Relaxed crystal structures

Sm3Si6N11 (P4bm), relaxed in r2SCAN:
{"group": "P4bm", "cell": {"a": 10.004, "c": 4.854}, "sites": [["Sm", "2a", 0, 0, 0], ["Sm", "4c", 0.1821, 0.6821, 0.0159], ["Si", "4c", 0.3819, 0.8819, 0.0605], ["Si", "8d", 0.0793, 0.2088, 0.5494], ["N", "2b", 0.5, 0, 0.0907], ["N", "4c", 0.3472, 0.8472, 0.7134], ["N", "8d", 0.0773, 0.2271, 0.1958], ["N", "8d", 0.0796, 0.8199, 0.6651]]}

Sm2SbSi6N11 (P4bm), relaxed in r2SCAN:
{"group": "P4bm", "cell": {"a": 10.052, "c": 4.852}, "sites": [["Sb", "2a", 0, 0, 0.966], ["Sm", "4c", 0.1838, 0.6838, 0.0223], ["Si", "4c", 0.3829, 0.8829, 0.058], ["Si", "8d", 0.0792, 0.2089, 0.547], ["N", "2b", 0.5, 0, 0.0775], ["N", "4c", 0.3448, 0.8448, 0.7138], ["N", "8d", 0.0761, 0.2313, 0.1979], ["N", "8d", 0.0782, 0.8227, 0.6702]]}

Sm2LuSi6N11 (P4bm), relaxed in r2SCAN:
{"group": "P4bm", "cell": {"a": 9.926, "c": 4.84}, "sites": [["Lu", "2a", 0, 0, 0.9783], ["Sm", "4c", 0.1814, 0.6814, 0.0199], ["Si", "4c", 0.3813, 0.8813, 0.0597], ["Si", "8d", 0.0786, 0.2084, 0.5483], ["N", "2b", 0.5, 0, 0.0987], ["N", "4c", 0.349, 0.849, 0.7102], ["N", "8d", 0.0768, 0.2241, 0.1931], ["N", "8d", 0.0794, 0.8211, 0.6702]]}

NaTh2Si6N11 (P4bm), relaxed in r2SCAN:
{"group": "P4bm", "cell": {"a": 10.079, "c": 4.796}, "sites": [["Na", "2a", 0, 0, 0.0064], ["Th", "4c", 0.1847, 0.6847, 0.0208], ["Si", "4c", 0.3831, 0.8831, 0.063], ["Si", "8d", 0.0771, 0.2072, 0.5494], ["N", "2b", 0.5, 0, 0.0879], ["N", "4c", 0.3457, 0.8457, 0.7158], ["N", "8d", 0.075, 0.2316, 0.1939], ["N", "8d", 0.0845, 0.8129, 0.6532]]}

LaLu2Si6N11 (P4bm), relaxed in r2SCAN:
{"group": "P4bm", "cell": {"a": 9.984, "c": 4.878}, "sites": [["La", "2a", 0, 0, 0.0209], ["Lu", "4c", 0.1857, 0.6857, -0.0178], ["Si", "4c", 0.3817, 0.8817, 0.0638], ["Si", "8d", 0.0813, 0.2087, 0.551], ["N", "2b", 0.5, 0, 0.0766], ["N", "4c", 0.3438, 0.8438, 0.7201], ["N", "8d", 0.0816, 0.2271, 0.2], ["N", "8d", 0.0791, 0.8164, 0.6671]]}

LaY2Si6N11 (P4bm), relaxed in r2SCAN:
{"group": "P4bm", "cell": {"a": 10.031, "c": 4.87}, "sites": [["La", "2a", 0, 0, 0.019], ["Y", "4c", 0.1841, 0.6841, -0.0046], ["Si", "4c", 0.3821, 0.8821, 0.0622], ["Si", "8d", 0.0805, 0.2089, 0.5505], ["N", "2b", 0.5, 0, 0.0782], ["N", "4c", 0.3445, 0.8445, 0.718], ["N", "8d", 0.0792, 0.2287, 0.1989], ["N", "8d", 0.0793, 0.8178, 0.664]]}

Ca2TaSi6N11 (P4bm), relaxed in r2SCAN:
{"group": "P4bm", "cell": {"a": 9.752, "c": 4.805}, "sites": [["Ta", "2a", 0, 0, 0.9344], ["Ca", "4c", 0.1773, 0.6773, 0.0406], ["Si", "4c", 0.3804, 0.8804, 0.056], ["Si", "8d", 0.0775, 0.2099, 0.5463], ["N", "2b", 0.5, 0, 0.11], ["N", "4c", 0.355, 0.855, 0.6984], ["N", "8d", 0.0755, 0.2174, 0.1911], ["N", "8d", 0.076, 0.8317, 0.6931]]}

KTh2Si6N11 (P4bm), relaxed in r2SCAN:
{"group": "P4bm", "cell": {"a": 10.18, "c": 4.809}, "sites": [["K", "2a", 0, 0, 0.0346], ["Th", "4c", 0.1858, 0.6858, 0.0173], ["Si", "4c", 0.3842, 0.8842, 0.063], ["Si", "8d", 0.0774, 0.2081, 0.5502], ["N", "2b", 0.5, 0, 0.0721], ["N", "4c", 0.3433, 0.8433, 0.7194], ["N", "8d", 0.0745, 0.2361, 0.1978], ["N", "8d", 0.0846, 0.8127, 0.6493]]}

La3Ge4Si2N11 (P4bm), relaxed in r2SCAN:
{"group": "P4bm", "cell": {"a": 10.406, "c": 5.03}, "sites": [["La", "2a", 0, 0, 0], ["La", "4c", 0.1832, 0.6832, 0.0247], ["Si", "4c", 0.3863, 0.8863, 0.0624], ["Ge", "8d", 0.0734, 0.2153, 0.5479], ["N", "2b", 0.5, 0, 0.1031], ["N", "4c", 0.3553, 0.8553, 0.7256], ["N", "8d", 0.0721, 0.235, 0.1846], ["N", "8d", 0.0867, 0.8196, 0.6754]]}

La3Ti4Si2N11 (P4bm), relaxed in revTPSS:
{"group": "P4bm", "cell": {"a": 10.484, "c": 5.197}, "sites": [["La", "2a", 0, 0, 0], ["La", "4c", 0.1855, 0.6855, 0.0228], ["Si", "4c", 0.3884, 0.8884, 0.0715], ["Ti", "8d", 0.0673, 0.2231, 0.5557], ["N", "2b", 0.5, 0, 0.1338], ["N", "4c", 0.3703, 0.8703, 0.7367], ["N", "8d", 0.0704, 0.2358, 0.1856], ["N", "8d", 0.0927, 0.8248, 0.6871]]}

KSr2V4Si2N11 (P4bm), relaxed in r2SCAN:
{"group": "P4bm", "cell": {"a": 10.613, "c": 4.929}, "sites": [["K", "2a", 0, 0, 0.0415], ["Sr", "4c", 0.1832, 0.6832, 0.0764], ["Si", "4c", 0.3906, 0.8906, 0.065], ["V", "8d", 0.0701, 0.2165, 0.553], ["N", "2b", 0.5, 0, 0.0961], ["N", "4c", 0.3587, 0.8587, 0.7213], ["N", "8d", 0.0692, 0.2464, 0.2046], ["N", "8d", 0.0884, 0.8226, 0.6381]]}

KBa2V4Si2N11 (P4bm), relaxed in r2SCAN:
{"group": "P4bm", "cell": {"a": 10.839, "c": 4.934}, "sites": [["K", "2a", 0, 0, 0.0458], ["Ba", "4c", 0.184, 0.684, 0.085], ["Si", "4c", 0.3921, 0.8921, 0.063], ["V", "8d", 0.0694, 0.2158, 0.5541], ["N", "2b", 0.5, 0, 0.0839], ["N", "4c", 0.3553, 0.8553, 0.7249], ["N", "8d", 0.0673, 0.2522, 0.2109], ["N", "8d", 0.0868, 0.8271, 0.6268]]}
